Relaxed structures from a DFT study of interstitial H near the interface of amorphous HfO2 on amorphous InGaZnO4

They can include metastable forms and reference structures, such as a clean host or a free molecule. Learned potentials proposed many of the starting structures, and made any amorphous part.

A periodic cell (Ga20HHf40In20O160Zn20, charge -1), relaxed in r2SCAN:
261
Lattice="11 0 0 0 11 0 0 0 26.3517" pbc="T T T"
O 7.925 1.07 0.023
H 6.545 7.368 0.121
In 1.697 9.262 0.237
O 4.405 5.752 0.461
O 4.909 0.499 0.638
Ga 0.89 4.304 0.707
O 3.428 8.249 0.702
In 9.587 2.134 0.888
O 10.365 5.556 0.89
Zn 5.104 2.323 1.079
O 0.227 7.913 1.117
O 7.494 9.735 1.401
Zn 6.998 7.545 1.621
In 4.853 9.708 1.732
O 7.22 5.389 1.813
In 9.641 9.573 1.846
Zn 7.153 0.634 1.911
In 1.922 1.024 1.866
O 0.731 10.282 1.854
O 0.717 2.802 1.966
O 1.846 5.36 1.982
In 3.655 6.665 2.211
O 3.572 2.264 2.321
Ga 9.019 5.49 2.269
O 6.59 2.456 2.404
O 8.804 7.496 2.352
Ga 0.657 6.753 2.491
O 9.202 0.759 2.589
O 9.236 3.615 2.688
O 5.371 7.861 2.76
O 3.194 10.461 2.854
Zn 2.906 3.882 2.975
Zn 6.189 4.245 2.996
O 1.966 7.825 3.169
O 5.851 10.916 3.381
O 4.503 4.96 3.508
O 10.45 5.91 3.647
Ga 1.592 9.63 3.568
Zn 4.223 0.973 3.715
Zn 8.071 2.438 3.821
In 0.101 3.811 3.792
O 10.326 9.318 3.932
O 1.205 0.648 4.09
In 9.127 7.639 4.53
In 10.175 0.402 4.567
O 7.655 6.052 4.585
O 1.952 4.101 4.662
In 5.793 7.254 4.735
Ga 6.832 10.44 4.82
O 3.69 6.896 4.964
O 7.299 8.718 4.994
O 6.741 3.332 5.051
O 8.157 0.752 5.21
O 10.232 2.629 5.23
O 3.723 1.745 5.414
O 2.033 9.466 5.447
In 3.646 4.887 5.585
Ga 7.244 4.864 5.922
In 1.993 0.655 6.081
Zn 5.402 2.214 6.078
Ga 2.997 8.07 6.143
O 5.976 0.139 6.324
O 5.623 5.66 6.345
O 9.924 7.546 6.485
O 10.933 10.777 6.495
O 4.752 8.53 6.733
Zn 0.384 8.839 6.762
Ga 10.642 3.086 6.96
Ga 7.726 1.027 7.075
O 8.332 4.931 7.413
O 1.827 7.469 7.417
O 0.068 4.796 7.47
Ga 4.869 10.207 7.469
O 0.993 1.946 7.632
O 3.273 4.524 7.6
Ga 9.759 6.132 7.601
O 6.452 2.292 7.71
Zn 5.542 7.023 7.738
O 3.125 10.763 7.708
O 9.182 2.206 7.772
Zn 1.738 5.648 8.11
O 8.437 10.636 8.063
In 10.385 0.424 8.437
O 7.195 7.304 8.686
O 0.584 9.57 8.841
In 7.797 3.494 8.932
O 5.731 10.453 9.051
Zn 2.023 2.3 9.179
Ga 4.198 4.56 9.274
O 4.508 6.47 9.27
O 10.252 6.711 9.342
In 7.546 9.228 9.256
Ga 2.368 10.024 9.252
Zn 5.496 1.428 9.451
O 3.93 2.701 9.567
O 6.093 4.498 10.015
O 3.63 8.928 10
O 2.401 5.417 10.126
Ga 10.887 8.373 10.081
O 2.153 0.487 10.298
O 7.178 1.978 10.281
O 10.094 0.952 10.409
Ga 3.15 7.164 10.549
O 9.022 3.989 10.592
In 6.33 6.615 10.554
O 9.256 9.07 10.604
Ga 9.631 5.713 10.786
O 1.337 2.783 10.958
O 1.384 7.918 11.074
O 6.469 8.79 11.081
Ga 4.909 9.871 11.097
O 5.058 0.697 11.32
In 8.315 0.659 11.361
Zn 0.646 0.614 11.564
In 3.382 1.855 11.59
O 8.18 6.457 11.616
Zn 6.768 3.343 11.71
Ga 1.702 4.436 11.656
O 10.996 5.236 11.913
O 4.543 6.759 11.889
O 3.484 3.929 12.165
In 9.878 3.234 12.444
O 0.259 9.94 12.545
In 8.572 8.455 12.555
O 4.215 9.429 12.769
O 7.939 2.17 12.885
Ga 4.47 5.235 12.892
Ga 1.049 8.322 12.963
O 8.025 10.501 13.01
O 6.19 4.53 13.139
O 10.774 1.546 13.187
O 2.626 1.008 13.326
O 2.002 6.678 13.432
O 10.377 7.492 13.374
Zn 5.501 8.253 13.461
O 1.145 3.909 13.595
Zn 7.75 5.791 13.732
O 7.199 7.621 13.833
O 9.374 4.602 13.98
Zn 10.292 10.711 13.959
Hf 0.207 5.727 14.14
Zn 3.279 10.318 14.159
Hf 1.421 2.117 14.475
Hf 7.41 0.949 14.611
O 4.255 5.503 14.722
O 1.844 8.85 14.72
O 5.645 2.234 15.038
Hf 2.982 7.124 15.254
O 4.696 8.211 15.292
Hf 5.659 4.208 15.401
O 8.966 10.858 15.366
O 0.665 0.301 15.51
O 8.412 2.331 15.719
O 7.327 5.185 15.685
O 6.091 10.809 15.71
O 2.869 2.612 15.847
O 1.633 5.657 15.817
O 0.06 2.767 15.916
O 10.185 6 15.922
O 3.349 10.728 16.057
Hf 9.195 4.24 16.192
Hf 4.532 1.251 16.523
Hf 9.986 1.13 16.567
Hf 1.298 9.716 16.713
Hf 5.835 9.008 16.758
O 7.52 8.04 16.889
O 2.407 7.84 17.115
O 10.808 8.235 17.125
O 5.36 4.179 17.322
Hf 1.772 3.326 17.499
Hf 0.612 6.392 17.464
O 10.895 4.31 17.634
O 10.476 10.579 17.808
O 8.31 4.566 17.945
O 5.094 7.346 17.863
O 5.845 1.407 18.038
Hf 6.742 6.052 18.134
Hf 9.028 8.72 18.116
O 9.332 1.955 18.302
O 3.467 2.228 18.267
O 2.237 10.237 18.339
O 2.12 5.114 18.549
O 5.106 9.854 18.513
O 7.961 10.376 18.548
O 1.019 1.963 18.673
Hf 3.543 8.442 18.999
Hf 5.221 3.148 19.179
O 8.113 7.13 19.161
Hf 9.842 3.749 19.298
O 10.579 6.06 19.308
Hf 9.658 0.397 19.635
O 1.63 7.715 19.627
Hf 2.57 0.796 19.685
O 5.827 5.223 19.664
Hf 6.307 0.182 19.765
O 9.944 8.884 19.948
O 6.847 2.419 20.178
O 4.561 1.201 20.376
Hf 1.395 5.737 20.393
O 8.607 4.716 20.505
O 0.5 0.131 20.584
O 4.23 7.489 20.608
O 3.016 9.877 20.579
O 0.445 3.987 20.701
O 9.659 2.187 20.797
O 4.166 3.753 20.807
O 8.125 0.112 20.926
Hf 9.264 6.606 20.895
Hf 0.749 9.077 21.001
O 2.287 1.919 21.398
O 6.008 9.842 21.418
Hf 4.673 5.638 21.585
O 0.159 6.943 21.731
Hf 7.582 3.442 21.752
O 7.912 7.741 21.826
Hf 0.396 2.199 21.863
O 2.554 5.881 22.003
O 6.524 5.118 22.246
Hf 4.151 9.168 22.245
Hf 4.132 2.23 22.391
Hf 7.936 9.687 22.357
O 2.032 8.625 22.499
O 10.126 9.468 22.515
O 8.976 5.547 22.823
O 4.136 0.132 22.886
O 6.149 2.42 22.88
O 5.131 7.356 23.04
O 4.127 4.23 23.224
O 0.621 0.758 23.413
O 8.651 2.865 23.382
O 0.413 3.336 23.501
Hf 7.248 6.636 23.51
Hf 1.565 6.946 23.471
O 8.548 10.92 23.98
O 7.284 8.65 24.109
O 3.281 1.974 24.327
Hf 10.443 10.353 24.337
Hf 9.689 4.391 24.388
O 3.687 9.117 24.357
O 6.15 0.415 24.634
O 0.139 5.967 24.608
Hf 7.151 2.175 24.722
O 3.02 6.364 24.709
O 5.876 5.798 24.832
O 0.621 8.554 24.855
Hf 4.188 0.009 24.981
Hf 1.248 1.996 24.97
Hf 4 4.44 25.18
O 8.537 6.266 25.2
Hf 4.664 7.491 25.352
O 5.585 3.188 25.749
O 8.259 3.672 25.74
Hf 7.36 10.046 25.651
O 10.802 0.759 25.876
O 10.784 3.299 25.902
Hf 10.172 7.224 25.863
O 9.363 9.203 25.937
O 2.293 3.664 26.004
O 5.475 9.332 25.995
O 2.343 0.275 26.09
Zn 6.916 5.037 26.297

A periodic cell (Ga20HHf40In20O160Zn20, net moment 1 μB), relaxed in r2SCAN:
261
Lattice="11 0 0 0 11 0 0 0 26.3517" pbc="T T T"
O 7.858 1.046 0.059
O 6.053 8.396 0.133
In 1.734 9.327 0.27
O 4.385 5.716 0.442
O 5.184 0.082 0.46
Ga 0.877 4.356 0.711
O 3.449 8.275 0.679
In 9.504 2.196 0.888
O 10.395 5.627 0.893
Zn 5.232 2.028 0.996
O 0.175 7.99 1.082
Zn 6.97 7.511 1.629
O 7.599 9.796 1.566
O 7.183 5.444 1.7
In 4.844 9.579 1.839
In 1.873 1.06 1.919
In 9.68 9.569 1.867
O 0.73 10.315 1.863
O 0.76 2.866 1.989
O 1.849 5.378 1.984
Zn 7.263 0.618 2.088
O 3.659 2.161 2.2
Ga 9.003 5.534 2.225
In 3.631 6.614 2.215
O 6.624 2.446 2.345
O 8.777 7.477 2.333
Ga 0.623 6.777 2.421
O 9.223 3.683 2.639
O 9.247 0.89 2.653
O 5.348 7.76 2.809
O 3.19 10.453 2.838
Zn 2.945 3.786 2.897
Zn 6.182 4.228 2.899
O 1.952 7.839 3.102
O 5.831 10.884 3.414
O 4.501 4.893 3.474
O 10.458 5.949 3.639
Ga 1.595 9.622 3.58
Zn 4.21 0.949 3.725
Zn 8.146 2.476 3.849
In 0.099 3.868 3.791
O 10.321 9.316 3.936
O 1.218 0.64 4.106
In 9.118 7.616 4.528
In 10.184 0.4 4.598
O 1.99 4 4.591
O 7.651 6.007 4.553
In 5.777 7.201 4.778
Ga 6.829 10.396 4.851
O 6.768 3.279 5.036
O 3.654 6.83 4.956
O 7.284 8.669 5.002
O 8.161 0.692 5.238
O 10.184 2.663 5.198
O 3.73 1.744 5.407
O 2.046 9.44 5.44
In 3.635 4.814 5.562
Ga 7.252 4.821 5.9
In 2.009 0.638 6.099
Zn 5.424 2.173 6.069
Ga 2.981 8.019 6.135
O 5.963 0.1 6.339
O 5.622 5.606 6.334
O 9.908 7.536 6.485
O 10.95 10.764 6.505
O 4.745 8.475 6.72
Zn 0.376 8.82 6.776
Ga 10.622 3.076 6.945
Ga 7.726 0.99 7.092
O 0.063 4.787 7.436
O 8.327 4.906 7.402
O 1.81 7.452 7.419
Ga 4.863 10.149 7.478
O 0.987 1.945 7.614
O 3.264 4.505 7.59
Ga 9.748 6.116 7.595
O 6.453 2.261 7.711
Zn 5.542 6.968 7.74
O 3.126 10.728 7.711
O 9.182 2.183 7.769
Zn 1.73 5.627 8.104
O 8.445 10.61 8.083
In 10.388 0.412 8.451
O 7.187 7.275 8.693
O 0.576 9.552 8.844
In 7.789 3.476 8.93
O 5.731 10.415 9.053
Zn 2.011 2.289 9.172
Ga 4.188 4.536 9.269
O 4.499 6.444 9.27
O 10.243 6.69 9.338
In 7.547 9.198 9.266
Ga 2.36 10.002 9.26
Zn 5.49 1.397 9.445
O 3.923 2.678 9.557
O 6.087 4.478 10.017
O 3.626 8.906 10.002
O 2.386 5.4 10.119
Ga 10.882 8.349 10.08
O 2.14 0.474 10.291
O 7.166 1.963 10.284
O 10.084 0.944 10.421
Ga 3.14 7.143 10.548
O 9.014 3.975 10.589
In 6.32 6.595 10.562
O 9.257 9.048 10.613
Ga 9.622 5.699 10.785
O 1.331 2.763 10.957
O 1.379 7.907 11.077
O 6.472 8.773 11.096
Ga 4.905 9.845 11.101
O 5.05 0.672 11.314
In 8.3 0.646 11.366
Zn 0.639 0.611 11.569
In 3.379 1.839 11.579
Ga 1.696 4.417 11.649
O 8.172 6.437 11.626
Zn 6.749 3.334 11.707
O 10.989 5.22 11.914
O 4.534 6.745 11.888
O 3.486 3.917 12.149
In 9.86 3.227 12.444
In 8.568 8.445 12.56
O 0.268 9.947 12.566
O 4.213 9.412 12.78
O 7.923 2.165 12.892
Ga 4.458 5.223 12.892
Ga 1.045 8.324 12.966
O 8.059 10.5 13.033
O 6.182 4.525 13.147
O 10.769 1.553 13.203
O 2.633 1.008 13.33
O 2.002 6.687 13.444
O 10.378 7.484 13.37
Zn 5.502 8.244 13.474
O 1.165 3.914 13.595
Zn 7.755 5.785 13.716
O 7.201 7.616 13.847
O 9.38 4.596 13.989
Zn 10.268 10.714 13.961
Hf 0.212 5.722 14.134
Zn 3.273 10.317 14.156
Hf 1.422 2.119 14.467
Hf 7.42 0.968 14.627
O 4.252 5.511 14.721
O 1.843 8.853 14.737
O 5.651 2.255 15.065
Hf 2.982 7.131 15.263
O 4.705 8.21 15.316
Hf 5.666 4.232 15.402
O 8.967 10.878 15.395
O 0.667 0.311 15.524
O 8.427 2.351 15.728
O 7.339 5.198 15.681
O 6.089 10.828 15.723
O 2.874 2.613 15.845
O 1.639 5.654 15.828
O 0.085 2.789 15.932
O 10.191 6.011 15.919
O 3.35 10.728 16.06
Hf 9.187 4.261 16.2
Hf 4.519 1.261 16.52
Hf 10 1.152 16.583
Hf 1.306 9.729 16.713
Hf 5.84 9.034 16.763
O 7.521 8.054 16.921
O 2.405 7.849 17.132
O 10.806 8.255 17.133
O 5.374 4.265 17.336
Hf 1.759 3.342 17.479
Hf 0.6 6.405 17.451
O 10.881 4.331 17.655
O 10.473 10.596 17.833
O 5.092 7.396 17.903
O 5.848 1.461 18.035
O 8.304 4.61 17.966
Hf 6.746 6.098 18.148
Hf 9.041 8.752 18.137
O 9.329 1.981 18.311
O 3.465 2.27 18.263
O 2.247 10.253 18.351
O 5.105 9.912 18.52
O 2.112 5.131 18.551
O 7.96 10.402 18.568
O 1.023 1.96 18.651
Hf 3.553 8.485 19
Hf 5.21 3.209 19.154
O 8.114 7.179 19.194
Hf 9.821 3.786 19.313
O 10.587 6.11 19.324
Hf 6.304 0.25 19.739
Hf 9.657 0.422 19.65
Hf 2.552 0.835 19.678
O 5.842 5.28 19.699
O 1.671 7.748 19.666
O 9.985 8.896 19.978
O 6.838 2.491 20.159
O 4.55 1.262 20.369
Hf 1.387 5.745 20.377
O 0.493 0.151 20.62
O 8.632 4.786 20.552
O 4.262 7.584 20.65
O 2.98 9.908 20.61
O 0.43 4.014 20.719
O 9.672 2.205 20.779
O 4.156 3.823 20.79
O 8.102 0.152 20.935
Hf 9.26 6.708 20.912
Hf 0.82 9.097 21.009
O 2.26 1.981 21.381
O 5.961 9.924 21.448
Hf 4.68 5.715 21.595
Hf 7.531 3.531 21.734
O 0.178 7.014 21.738
Hf 0.371 2.225 21.879
O 7.886 7.84 21.857
O 2.552 5.92 21.991
Hf 4.115 2.326 22.32
O 6.523 5.201 22.29
Hf 4.16 9.209 22.26
Hf 7.819 9.784 22.413
O 2.079 8.674 22.595
O 10.066 9.515 22.576
O 4.011 0.211 22.837
O 6.15 2.408 22.864
O 8.974 5.661 22.867
O 5.079 7.375 23.083
O 4.157 4.282 23.215
O 8.684 2.918 23.282
O 0.585 0.805 23.459
O 0.394 3.392 23.517
Hf 1.54 6.949 23.455
Hf 7.266 6.722 23.564
H 9.762 8.221 23.666
O 8.502 0.112 24.003
O 7.201 8.759 24.14
O 3.242 2.109 24.282
Hf 9.686 4.429 24.363
Hf 10.38 10.428 24.418
O 3.959 9.259 24.509
O 6.104 0.304 24.556
Hf 7.282 2 24.59
O 0.117 6.012 24.612
O 2.964 6.336 24.704
Hf 4.104 0.236 24.866
O 5.898 5.838 24.885
O 0.655 8.687 24.907
Hf 1.195 2.067 25.004
Hf 4.008 4.356 25.183
O 8.479 6.292 25.288
Hf 4.591 7.421 25.323
O 5.566 3.05 25.714
O 8.248 3.582 25.656
Hf 10.134 7.325 25.793
Hf 7.234 10.034 25.813
O 10.772 0.82 25.924
O 10.748 3.353 25.926
O 2.264 3.691 26.005
O 9.274 9.299 25.954
O 2.372 0.403 26.123
Zn 6.886 4.859 26.243

A periodic cell (Ga20HHf40In20O160Zn20, charge +1), relaxed in r2SCAN:
261
Lattice="11 0 0 0 11 0 0 0 26.3517" pbc="T T T"
O 7.862 1.03 0.044
O 6.043 8.384 0.148
In 1.729 9.305 0.255
O 5.197 0.064 0.44
O 4.385 5.707 0.438
Ga 0.876 4.356 0.728
O 3.442 8.261 0.681
In 9.466 2.234 0.909
O 10.361 5.597 0.887
Zn 5.239 2.017 1.002
O 0.218 7.959 1.131
O 7.6 9.795 1.577
O 7.184 5.445 1.724
Zn 6.974 7.515 1.655
In 4.833 9.577 1.844
In 1.86 1.055 1.913
In 9.681 9.585 1.892
O 0.733 10.301 1.85
O 0.767 2.873 1.998
O 1.845 5.389 1.99
Zn 7.271 0.615 2.107
O 3.657 2.154 2.184
In 3.651 6.596 2.228
O 6.654 2.449 2.316
Ga 9 5.537 2.264
O 8.796 7.484 2.317
Ga 0.667 6.79 2.501
O 9.258 0.879 2.649
O 9.226 3.683 2.663
O 5.351 7.765 2.818
O 3.188 10.463 2.825
Zn 2.949 3.77 2.906
Zn 6.194 4.211 2.933
O 1.996 7.851 3.144
O 5.825 10.89 3.411
O 4.499 4.883 3.469
Ga 1.608 9.634 3.594
Zn 4.201 0.952 3.727
O 10.462 5.949 3.653
In 0.106 3.861 3.808
Zn 8.16 2.469 3.881
O 10.333 9.314 3.944
O 1.22 0.637 4.102
O 7.666 6.017 4.548
In 9.122 7.629 4.544
In 10.188 0.399 4.614
O 1.995 4.009 4.593
In 5.782 7.216 4.795
Ga 6.823 10.407 4.854
O 6.755 3.301 5.011
O 3.666 6.826 4.962
O 7.291 8.683 4.99
O 8.159 0.706 5.234
O 10.182 2.657 5.207
O 3.728 1.756 5.401
O 2.068 9.456 5.447
In 3.644 4.814 5.57
Ga 7.261 4.829 5.897
In 2.015 0.641 6.109
Zn 5.419 2.18 6.075
Ga 2.99 8.022 6.135
O 5.961 0.108 6.34
O 5.635 5.614 6.333
O 9.914 7.541 6.494
O 10.958 10.763 6.51
O 4.757 8.477 6.717
Zn 0.386 8.82 6.796
Ga 10.623 3.077 6.958
Ga 7.726 0.993 7.099
O 0.07 4.79 7.434
O 8.336 4.904 7.396
O 1.817 7.453 7.416
Ga 4.869 10.149 7.483
O 0.99 1.946 7.618
O 3.273 4.507 7.593
Ga 9.755 6.117 7.6
O 6.458 2.274 7.701
Zn 5.544 6.968 7.749
O 3.134 10.735 7.719
O 9.183 2.182 7.775
Zn 1.737 5.628 8.107
O 8.45 10.606 8.073
In 10.389 0.411 8.457
O 7.192 7.274 8.696
O 0.582 9.553 8.848
In 7.79 3.482 8.931
O 5.74 10.42 9.055
Zn 2.011 2.287 9.181
Ga 4.189 4.536 9.278
O 4.502 6.444 9.276
O 10.249 6.69 9.342
In 7.553 9.198 9.266
Ga 2.367 10.005 9.267
Zn 5.489 1.4 9.449
O 3.924 2.678 9.562
O 6.089 4.48 10.026
O 3.634 8.907 10.003
O 2.389 5.401 10.123
Ga 10.887 8.349 10.085
O 2.143 0.474 10.299
O 7.166 1.966 10.278
O 10.082 0.946 10.424
O 9.012 3.979 10.592
In 6.324 6.598 10.565
Ga 3.144 7.146 10.553
O 9.261 9.049 10.614
Ga 9.623 5.703 10.79
O 1.331 2.761 10.965
O 1.383 7.909 11.083
O 6.478 8.776 11.101
Ga 4.909 9.847 11.105
O 5.056 0.673 11.32
In 8.294 0.65 11.362
Zn 0.637 0.611 11.571
In 3.383 1.837 11.585
O 8.173 6.439 11.634
Zn 6.752 3.342 11.706
Ga 1.697 4.416 11.65
O 10.989 5.218 11.92
O 4.538 6.748 11.895
O 3.487 3.916 12.153
In 9.857 3.23 12.444
In 8.566 8.447 12.559
O 0.272 9.95 12.572
O 4.211 9.411 12.781
O 7.918 2.169 12.892
Ga 4.461 5.222 12.893
Ga 1.045 8.325 12.969
O 8.071 10.506 13.034
O 10.76 1.555 13.209
O 6.189 4.529 13.16
O 2.636 1.009 13.338
O 10.378 7.484 13.373
O 2.001 6.685 13.451
Zn 5.501 8.238 13.465
O 1.162 3.914 13.6
Zn 7.759 5.796 13.72
O 7.203 7.626 13.857
O 9.375 4.598 13.996
Zn 10.247 10.714 13.951
Hf 0.213 5.722 14.132
Zn 3.268 10.314 14.154
Hf 1.413 2.115 14.462
Hf 7.416 0.974 14.622
O 4.253 5.506 14.724
O 1.844 8.85 14.742
O 5.647 2.254 15.061
Hf 2.987 7.125 15.262
O 4.709 8.207 15.317
Hf 5.673 4.232 15.393
O 8.955 10.879 15.399
O 0.66 0.314 15.524
O 8.422 2.358 15.729
O 7.338 5.214 15.707
O 6.081 10.828 15.719
O 2.868 2.607 15.845
O 1.647 5.645 15.841
O 0.084 2.793 15.945
O 10.198 6.01 15.926
O 3.338 10.724 16.067
Hf 9.188 4.264 16.198
Hf 4.509 1.26 16.507
Hf 9.993 1.148 16.581
Hf 5.856 9.032 16.746
Hf 1.307 9.732 16.704
O 7.528 8.033 16.922
O 2.413 7.845 17.132
O 10.811 8.251 17.133
O 5.374 4.266 17.331
Hf 0.605 6.407 17.447
Hf 1.751 3.343 17.47
O 10.874 4.333 17.676
O 10.47 10.592 17.821
O 5.099 7.39 17.897
O 5.841 1.459 18.028
O 8.305 4.592 17.978
Hf 6.75 6.083 18.123
Hf 9.046 8.748 18.13
O 9.316 1.947 18.323
O 3.459 2.271 18.259
O 2.229 10.24 18.367
O 5.104 9.905 18.509
O 2.109 5.119 18.57
O 7.947 10.386 18.557
O 1.016 1.971 18.66
Hf 3.58 8.468 18.975
Hf 5.204 3.21 19.141
O 8.108 7.179 19.204
Hf 9.806 3.735 19.305
O 10.585 6.138 19.339
O 1.691 7.722 19.646
Hf 6.298 0.254 19.709
Hf 9.661 0.373 19.66
Hf 2.544 0.847 19.666
O 5.84 5.274 19.687
O 10.012 8.979 19.962
O 6.829 2.475 20.153
O 4.539 1.254 20.364
Hf 1.367 5.724 20.369
O 0.51 0.158 20.631
O 8.63 4.747 20.557
O 4.257 7.575 20.649
O 2.975 9.894 20.605
O 0.4 4.009 20.73
O 9.665 2.166 20.793
O 4.15 3.82 20.784
O 8.087 0.119 20.936
Hf 9.229 6.665 20.89
Hf 0.901 9.102 20.925
O 2.252 1.984 21.381
O 5.918 9.922 21.453
Hf 4.668 5.706 21.579
Hf 7.507 3.512 21.732
O 0.128 7.086 21.758
Hf 0.362 2.212 21.883
O 7.948 7.884 21.893
O 2.522 5.922 21.988
Hf 4.101 2.321 22.311
O 6.515 5.203 22.27
Hf 4.127 9.196 22.268
Hf 7.698 9.819 22.441
O 2.061 8.677 22.594
O 10.052 9.467 22.637
H 10.1 8.503 22.715
O 3.988 0.202 22.839
O 6.133 2.391 22.862
O 8.962 5.674 22.872
O 5.084 7.378 23.086
O 4.146 4.282 23.208
O 8.655 2.933 23.297
O 0.549 0.804 23.484
O 0.381 3.393 23.522
Hf 1.534 6.947 23.459
Hf 7.243 6.714 23.56
O 8.527 0.131 23.976
O 7.221 8.738 24.169
O 3.231 2.111 24.281
Hf 9.675 4.427 24.369
O 6.121 0.26 24.516
O 3.939 9.25 24.518
Hf 10.356 10.488 24.525
Hf 7.26 2.003 24.603
O 0.081 6.04 24.609
O 2.953 6.339 24.705
Hf 4.104 0.231 24.86
O 5.89 5.817 24.883
O 0.562 8.659 24.899
Hf 1.198 2.085 25.008
Hf 4.015 4.342 25.179
O 8.473 6.323 25.277
Hf 4.583 7.41 25.337
O 5.556 3.01 25.692
O 8.239 3.588 25.678
Hf 7.214 10.016 25.838
O 10.745 3.355 25.931
Hf 10.138 7.272 25.902
O 10.77 0.835 25.977
O 2.26 3.7 26.004
O 9.262 9.261 25.955
O 2.36 0.381 26.102
Zn 6.897 4.89 26.262
